Crystal record: La4Ga2Sn3Ge3 (C2)

This crystal was modelled from La2GaSi3 (Imm2; itself a constructed crystal) by replacing 50% of the Si by Ge in an ordered pattern, then replacing Si by Sn.

The DFT code relaxed the cell in r2SCAN, with the DFT code's soft PAW datasets, plane waves to 500 eV, Gaussian smearing of 0.1 eV. A copy was also relaxed with the hybrid HISS, PBEsol and the machine-learned potential PET-OMAD-S.

Computing times, on virtual CPUs of a shared AMD EPYC server
Method | k-points | One run
r2SCAN | 6×6×6 | 4.2 min on 2 CPUs
PBEsol | 6×6×6 | 3.1 min on 1 CPU
HISS | 6×6×6 | 1.9 min on 16 CPUs
PET-OMAD-S | n/a | under 1 s on 1 CPU
One run is the wall time to compute the 12-atom cell from scratch, at fixed geometry with those k-points, plus any analysis of its bands, orbitals and charges, which differs between methods.

HISS tends to make a metal's bands too wide and its moments too large, so a GGA is often nearer to measurement. HISS is a doubly range-separated hybrid on PBE, with exact exchange only at middle range. The density of states is a broadened average over interpolated bands, and can be 20% or more from the value at the Fermi level itself.

Method | Formation energy (eV/atom) | Volume per atom (Å³) | Density of states within 0.4 eV of E_F (states/eV per atom) | Highest phonon at Γ (cm⁻¹)
r2SCAN | −0.706 | 26.35 | 0.45 | 231
HISS | n/a | 25.96 | 0.36 | n/a
PBEsol | −0.670 | 25.41 | 0.47 | 238
PET-OMAD-S | −0.625 | 25.54 | n/a | 228

It has no band gap in r2SCAN. It has none in HISS either.

At 0 K, r2SCAN finds it unstable, with imaginary vibration at the zone centre (down to 32i cm⁻¹).

data_La4Ga2Sn3Ge3
_symmetry_space_group_name_H-M 'C2'
_symmetry_Int_Tables_number 5
_cell_length_a 6.207
_cell_length_b 16.413
_cell_length_c 6.206
_cell_angle_alpha 90
_cell_angle_beta 90.5
_cell_angle_gamma 90
loop_
_atom_site_label
_atom_site_fract_x
_atom_site_fract_y
_atom_site_fract_z
Ge1 0.2462 0.1835 0.7488
Sn1 0 0.5874 0
Sn2 0 0.0822 0.5
Sn3 0 0.4115 0
Ge2 0 0.9129 0.5
Ga1 0.2374 0.834 0.2615
La1 0.2511 0.249 0.2513
La2 0 0.9986 0
La3 0 0.4988 0.5